Relaxed crystal structures

IrSn (P6/mmm), relaxed in r2SCAN:
{"group": "P6/mmm", "cell": {"a": 5.62, "c": 4.342}, "sites": [["Ir", "3f", 0.5, 0, 0], ["Sn", "1a", 0, 0, 0], ["Sn", "2d", "1/3", "2/3", 0.5]]}

Ir3Sn2Ge (P-62m), relaxed in r2SCAN:
{"group": "P-62m", "cell": {"a": 5.518, "c": 4.327}, "sites": [["Ir", "3f", 0.4347, 0, 0], ["Ge", "1a", 0, 0, 0], ["Sn", "2d", "1/3", "2/3", 0.5]]}

CoIr2Sn3 (Amm2), relaxed in r2SCAN:
{"group": "Amm2", "cell": {"a": 4.29, "b": 9.462, "c": 5.613}, "sites": [["Co", "2a", 0, 0, 0.455], ["Ir", "4d", 0, 0.2323, 0.7542], ["Sn", "2a", 0, 0, 0.0017], ["Sn", "4e", 0.5, 0.3403, -0.0116]]}

Ir2PtInSn2 (Amm2), relaxed in r2SCAN:
{"group": "Amm2", "cell": {"a": 4.338, "b": 9.65, "c": 5.742}, "sites": [["Pt", "2a", 0, 0, 0.47], ["Ir", "4d", 0, 0.2411, 0.7437], ["In", "2a", 0, 0, -0.0121], ["Sn", "4e", 0.5, 0.3262, -0.0133]]}

Ir3Sn2Sb (P-62m), relaxed in r2SCAN:
{"group": "P-62m", "cell": {"a": 5.639, "c": 4.353}, "sites": [["Ir", "3f", 0.4471, 0, 0], ["Sb", "1a", 0, 0, 0], ["Sn", "2d", "1/3", "2/3", 0.5]]}

KOsAs (P4/nmm), relaxed in r2SCAN:
{"group": "P4/nmm", "origin": 2, "cell": {"a": 4.064, "c": 10.853}, "sites": [["Os", "2a", 0.75, 0.25, 0], ["As", "2c", 0.25, 0.25, 0.1262], ["K", "2c", 0.25, 0.25, 0.7203]]}

RhIr2Sn3 (Pmc21), relaxed in r2SCAN:
{"group": "Pmc2_1", "cell": {"a": 4.304, "b": 9.772, "c": 5.632}, "sites": [["Ir", "2a", 0, 0.7508, 0.458], ["Ir", "2a", 0, 0.9769, 0.7759], ["Rh", "2a", 0, 0.5175, 0.7627], ["Sn", "2a", 0, 0.7457, -0.002], ["Sn", "2b", 0.5, 0.0826, 0.0016], ["Sn", "2b", 0.5, 0.4167, -0.0042]]}

RhIr2Sn3 (P63/mmc), relaxed in r2SCAN:
{"group": "P6_3/mmc", "cell": {"a": 3.966, "c": 17.003}, "sites": [["Rh", "2a", 0, 0, 0], ["Ir", "4e", 0, 0, 0.1669], ["Sn", "4f", "1/3", "2/3", 0.0837], ["Sn", "2d", "1/3", "2/3", 0.75]]}

RhIr2Sn3 (Pnma), relaxed in r2SCAN:
{"group": "Pnma", "cell": {"a": 17.092, "b": 3.976, "c": 6.782}, "sites": [["Rh", "4c", 0.0012, 0.25, 0.2333], ["Ir", "4c", 0.3345, 0.25, 0.2348], ["Ir", "4c", 0.6682, 0.25, 0.2342], ["Sn", "4c", 0.0763, 0.25, 0.5853], ["Sn", "4c", 0.4089, 0.25, 0.5863], ["Sn", "4c", 0.7423, 0.25, 0.5855]]}
